Relaxed surfaces of Hf2Mo2C3 (C2/m)

Miller indices refer to the conventional cell with roughly a = 10.8 Å, b = 3.2 Å, c = 5.4 Å, beta = 106.0°. A slab's termination, or an adsorbate's site, needn't be the most stable one. Unless it was free, the lattice is the bulk crystal's, which may come from another functional.

A (31-1) slab (12 C, 8 Hf and 8 Mo atoms), relaxed in r2SCAN:
28
Lattice="6.2933 0 0 2.648 6.1718 0 0 0 22.2308" pbc="T T F"
C 0.035 0.008 7.584
C 2.871 3.046 7.625
C 6.063 3.109 7.606
Hf 4.545 1.464 7.732
Mo 1.236 1.697 7.746
Hf 4.419 4.668 7.741
Mo 7.694 4.509 7.927
Mo 5.987 3.142 9.802
C 4.681 1.507 9.944
C 4.437 4.589 9.95
Hf 0.198 0.06 9.998
Hf 2.897 2.956 10.016
C 7.591 4.591 9.984
Mo 6.014 6.051 10.142
Mo 4.399 4.648 12.089
Hf 4.867 1.572 12.215
Hf 7.566 4.467 12.233
C 2.821 6.108 12.247
C 3.084 3.02 12.287
C 5.976 6.11 12.281
Mo 1.777 1.386 12.429
Mo 0.07 0.019 14.303
Mo 6.528 2.83 14.484
Hf 3.22 3.063 14.499
Hf 5.994 6.031 14.489
C 1.701 1.419 14.625
C 4.894 1.481 14.606
C 7.729 4.52 14.646

A (31-1) slab with CO added as an adsorbate (13 C, 8 Hf, 8 Mo and 1 O atoms), relaxed in r2SCAN with the first 14 atoms held:
30
Lattice="6.2933 0 0 2.648 6.1718 0 0 0 22.2308" pbc="T T F"
C 0.035 0.008 6.334
C 2.871 3.046 6.375
C 6.063 3.109 6.356
Hf 4.545 1.464 6.482
Mo 1.236 1.697 6.496
Hf 4.419 4.668 6.491
Mo 7.694 4.509 6.677
Mo 5.987 3.142 8.552
Hf 0.198 0.06 8.748
C 4.681 1.507 8.694
C 4.437 4.589 8.7
C 7.591 4.591 8.734
Hf 2.897 2.956 8.766
Mo 6.014 6.051 8.892
Mo 4.4 4.638 10.843
Hf 4.855 1.573 10.956
C 3.066 3.016 11.042
Hf 7.559 4.47 10.999
C 2.814 6.113 10.991
C 5.974 6.107 11.029
Mo 1.815 1.356 11.162
Mo 0.041 0.069 13.032
C 4.87 1.463 13.303
Hf 3.185 3.028 13.26
C 7.85 4.584 13.347
Hf 5.981 6.006 13.322
C 1.682 1.423 13.394
Mo 6.42 2.914 13.374
C 5.799 4.083 14.793
O 5.601 5.086 15.446

A (31-1) slab with CO added as an adsorbate (13 C, 8 Hf, 8 Mo and 1 O atoms), relaxed in r2SCAN with the first 14 atoms held:
30
Lattice="6.2933 0 0 2.648 6.1718 0 0 0 22.2308" pbc="T T F"
C 0.035 0.008 6.334
C 2.871 3.046 6.375
C 6.063 3.109 6.356
Hf 4.545 1.464 6.482
Mo 1.236 1.697 6.496
Hf 4.419 4.668 6.491
Mo 7.694 4.509 6.677
Mo 5.987 3.142 8.552
Hf 0.198 0.06 8.748
C 4.681 1.507 8.694
C 4.437 4.589 8.7
C 7.591 4.591 8.734
Hf 2.897 2.956 8.766
Mo 6.014 6.051 8.892
Mo 4.385 4.629 10.845
Hf 4.857 1.582 10.965
Hf 7.569 4.464 10.993
C 2.816 6.116 10.991
C 5.978 6.101 11.026
C 3.066 3.014 11.062
Mo 1.822 1.359 11.151
Mo 0.038 0.067 13.035
Hf 5.98 5.98 13.244
C 4.87 1.4 13.253
C 1.687 1.398 13.436
Mo 6.433 2.934 13.361
Hf 3.202 3.023 13.366
C 7.81 4.577 13.361
C 5.201 3.513 14.746
O 4.184 3.554 15.416
